Relaxed point defects in Sn3ZnO7 (P-1)

Each is one defect in a periodic cell, named by the atoms that it adds and removes. Nearby atoms may have rearranged, and its site needn't be the most stable one. Unless it was free, the lattice is the bulk crystal's, which may come from another functional.

Zn in place of one Sn atom (O112Sn47Zn17, charge -2), loosely relaxed in r2SCAN:
176
Lattice="11.0539 4.3457 -6.394 -7.8578 -9.7831 -6.564 -12.276 4.1269 -6.3578" pbc="T T T"
Sn -8.126 -0.275 -18.389
O -6.524 -0.633 -17.151
Zn -10.778 -1.985 -16.926
Zn -4.967 -1.853 -16.929
O -9.168 -1.009 -16.777
Zn -6.214 1.679 -16.68
O -4.484 -3.57 -15.844
Sn -7.636 -1.415 -15.54
O -4.829 1.134 -15.404
O -7.543 0.542 -14.871
O -11.604 -1.484 -14.551
O -5.771 -1.463 -14.542
Sn -4.643 -3.017 -13.858
O -8.73 -1.956 -13.888
O -2.889 -1.856 -13.904
Sn -10.473 -3.076 -13.829
Sn -5.802 0.494 -13.795
O -12.21 -4.081 -13.622
O -6.367 -4.047 -13.622
O -0.547 -3.966 -13.644
O -2.759 2.987 -13.543
O -15.152 -4.65 -13.103
O -9.338 -4.6 -13.096
O -3.496 -4.524 -13.118
O 2.354 -4.465 -13.111
O -5.729 2.429 -12.98
O 0.135 2.48 -13.023
O -9.826 0.426 -12.664
O -4.004 0.489 -12.691
O -12.77 -0.131 -12.183
O -6.887 -0.094 -12.166
O -1.099 -0.006 -12.178
Sn -13.374 -4.609 -12.075
Sn -7.542 -4.557 -12.089
Sn -1.709 -4.49 -12.097
O -3.308 6.937 -12.078
Sn -8.643 -1.068 -11.977
Sn -2.843 -1.006 -11.968
Sn 3.011 -0.976 -11.956
Sn -9.743 2.393 -12.007
Sn -3.931 2.437 -12.003
Sn 1.928 2.496 -11.996
O -16.215 -2.263 -11.929
O -10.391 -2.25 -11.879
O -4.55 -2.212 -11.893
O 1.233 -2.114 -11.926
Sn -14.52 -1.138 -11.947
Sn -5.049 5.936 -11.867
Sn 0.788 6.014 -11.851
O -6.789 4.775 -11.797
O -0.946 4.817 -11.81
O -13.337 -2.711 -11.251
O -1.684 -2.591 -11.256
O -7.521 -2.663 -11.247
O 4.086 -2.535 -11.207
O -3.902 4.343 -11.158
O 1.931 4.403 -11.178
O -11.693 -4.815 -10.788
O -5.871 -4.76 -10.794
O -0.037 -4.698 -10.812
O -8.08 2.199 -10.697
O -2.249 2.249 -10.705
O 3.598 2.311 -10.706
Zn -10.155 -6.2 -10.544
Zn -4.32 -6.148 -10.531
Zn -12.366 0.741 -10.471
Zn -6.524 0.806 -10.479
Zn 5.156 0.849 -10.453
Zn -0.696 0.867 -10.467
O -14.333 -5.301 -10.419
O -8.513 -5.227 -10.417
O -2.684 -5.163 -10.431
Sn -5.672 -2.657 -10.266
Sn 0.178 -2.594 -10.266
O -10.726 1.73 -10.328
O -4.893 1.789 -10.313
O 0.936 1.851 -10.326
Sn -11.51 -2.709 -10.247
Sn -7.889 4.3 -10.156
Sn -2.05 4.343 -10.171
Sn 3.774 4.408 -10.179
O -14.598 -0.538 -9.963
O -8.811 -0.513 -9.979
O -2.995 -0.46 -9.977
O 2.802 -0.39 -9.994
O -5.202 6.497 -9.886
O 0.586 6.506 -9.863
O -9.703 -7.867 -9.444
O -3.885 -7.816 -9.428
O -6.075 -0.855 -9.351
O -0.269 -0.794 -9.36
O -11.88 -0.898 -9.344
O 5.526 -0.723 -9.326
Sn -12.855 -5.713 -9.151
Sn -7.022 -5.662 -9.156
Sn -1.182 -5.607 -9.181
O -2.486 6.127 -9.248
Sn -9.239 1.285 -9.067
Sn -3.402 1.34 -9.067
Sn 2.439 1.394 -9.077
O -10.009 -3.158 -8.998
O -4.18 -3.096 -9.005
O 1.67 -2.996 -9.005
Zn 3.449 -2.126 -9.01
Zn -8.374 -2.176 -8.872
Zn -2.538 -2.124 -8.873
O -6.392 3.854 -8.905
O -0.566 3.895 -8.907
O 5.267 3.971 -8.916
Zn -14.288 -2.25 -8.846
Zn -4.753 4.833 -8.773
Zn 1.071 4.88 -8.775
O -12.657 -3.62 -8.614
O -6.825 -3.558 -8.632
O -0.989 -3.505 -8.645
O -9.04 3.385 -8.52
O -3.211 3.431 -8.528
O 2.617 3.504 -8.542
O -11.001 -5.727 -8.17
O -5.171 -5.659 -8.192
O -13.213 1.245 -8.054
O -7.383 1.287 -8.078
O -1.557 1.339 -8.072
O 4.248 1.417 -8.041
O -2.27 -6.084 -7.562
Sn -9.855 -7.317 -7.456
O -8.136 -6.126 -7.53
Sn -4.031 -7.24 -7.426
Sn 0.69 -3.707 -7.36
Sn -12.074 -0.356 -7.364
Sn -6.242 -0.3 -7.37
Sn -0.404 -0.247 -7.376
Sn 5.406 -0.2 -7.398
O -10.34 0.826 -7.418
O -4.504 0.872 -7.425
O 1.317 0.94 -7.438
O 7.16 0.992 -7.444
Sn -10.984 -3.825 -7.327
Sn -5.149 -3.77 -7.331
O -5.778 -8.237 -7.234
O -7.981 -1.302 -7.157
O -2.151 -1.236 -7.162
O 3.66 -1.2 -7.202
Sn -7.365 3.183 -7.23
Sn -1.537 3.237 -7.238
Sn 4.286 3.307 -7.243
O -5.088 -1.805 -6.646
O 0.721 -1.76 -6.63
O -9.199 -3.802 -6.307
O -3.352 -3.721 -6.335
O -11.401 3.181 -6.191
O -5.563 3.215 -6.224
O 0.252 3.265 -6.214
O 6.083 3.333 -6.229
O -6.338 -4.268 -5.811
O -8.499 2.62 -5.681
O -2.69 2.697 -5.69
O 3.132 2.777 -5.686
Sn -3.306 -1.785 -5.614
Sn -4.434 1.704 -5.476
Sn 1.403 1.756 -5.485
O -6.163 0.527 -5.42
O -0.338 0.589 -5.428
O -3.287 0.116 -4.777
O 2.544 0.168 -4.794
O -1.626 -1.97 -4.329
O -4.28 -2.453 -3.948
Sn -1.432 0.112 -3.785
O -4.578 2.26 -3.493
O 1.237 2.315 -3.503
Sn -2.787 -2.89 -2.689
O 0.063 -0.32 -2.531
Zn -4.142 0.588 -2.392
Zn 1.695 0.666 -2.368
O -2.584 -0.789 -2.151
Sn -0.902 -0.978 -0.85
